Relaxed point defects in TiN (Fm-3m)

Each is one defect in a periodic cell, named by the atoms that it adds and removes. Nearby atoms may have rearranged, and its site needn't be the most stable one. Unless it was free, the lattice is the bulk crystal's, which may come from another functional.

O in place of one N atom (N35OTi36), relaxed in r2SCAN:
72
Lattice="0 -4.2324 8.4648 8.4648 0 4.2324 -4.2324 8.4648 0" pbc="T T T"
Ti 2.11 -0.091 2.11
N 0.006 0.006 2.113
N 4.223 0.009 2.117
Ti -0.091 2.11 2.123
O 2.116 2.116 2.116
N 0.01 4.224 2.115
Ti -2.122 4.264 2.112
N -2.118 6.346 2.124
Ti 0 6.349 2.116
Ti 0.017 0.004 4.222
N 2.117 0.01 4.224
Ti 4.216 0.017 4.216
N 6.345 0 4.236
Ti -2.112 2.117 4.239
N 0.006 2.113 4.226
N 4.224 2.115 4.223
Ti 6.349 2.116 4.232
N -2.115 4.23 4.235
Ti 0.004 4.222 4.215
N 2.113 4.226 4.226
Ti 4.222 4.215 4.228
Ti 2.118 6.345 4.243
N 4.232 6.349 4.232
N 0.004 6.352 4.233
Ti 2.11 2.123 4.324
Ti -2.112 6.343 4.264
Ti -0.032 -2.112 6.343
N 2.108 -2.118 6.346
Ti 2.116 0 6.349
N 4.233 -0.004 6.345
N -2.119 2.119 6.346
Ti -0.01 2.118 6.345
N 6.346 2.124 6.35
N 0 4.232 6.349
Ti 2.117 4.239 6.344
N 4.23 4.235 6.347
Ti 4.226 6.353 6.349
N 0 0.004 6.352
Ti 6.352 -0.01 6.35
N 2.124 2.118 6.352
Ti 4.264 2.112 6.354
Ti -2.117 4.226 6.353
Ti 0.01 6.347 6.352
N 2.119 6.346 6.351
Ti 2.122 -2.123 8.374
Ti 2.112 2.122 8.433
Ti 0.01 -4.215 8.469
N 0.009 -2.115 8.475
N 4.226 -2.113 8.471
Ti 6.344 -2.117 8.458
N 8.462 -2.115 8.463
N -2.113 0 8.461
Ti 0.017 -0.017 8.481
N 2.115 -0.01 8.474
Ti 4.215 -0.004 8.475
N 6.349 0 8.465
Ti -2.118 2.12 8.454
N -0.004 2.113 8.464
N 4.235 2.115 8.467
N -2.113 4.238 8.471
Ti -0.004 4.243 8.482
N 2.115 4.234 8.462
Ti 4.232 4.232 8.465
Ti 4.324 -2.11 10.574
N 6.352 -2.124 10.58
N 4.226 -0.006 10.584
Ti 6.345 0.01 10.579
Ti 2.123 0.091 10.587
N 2.118 2.119 10.573
Ti 4.239 2.112 10.58
Ti 2.122 4.201 10.586
N 4.234 4.23 10.582
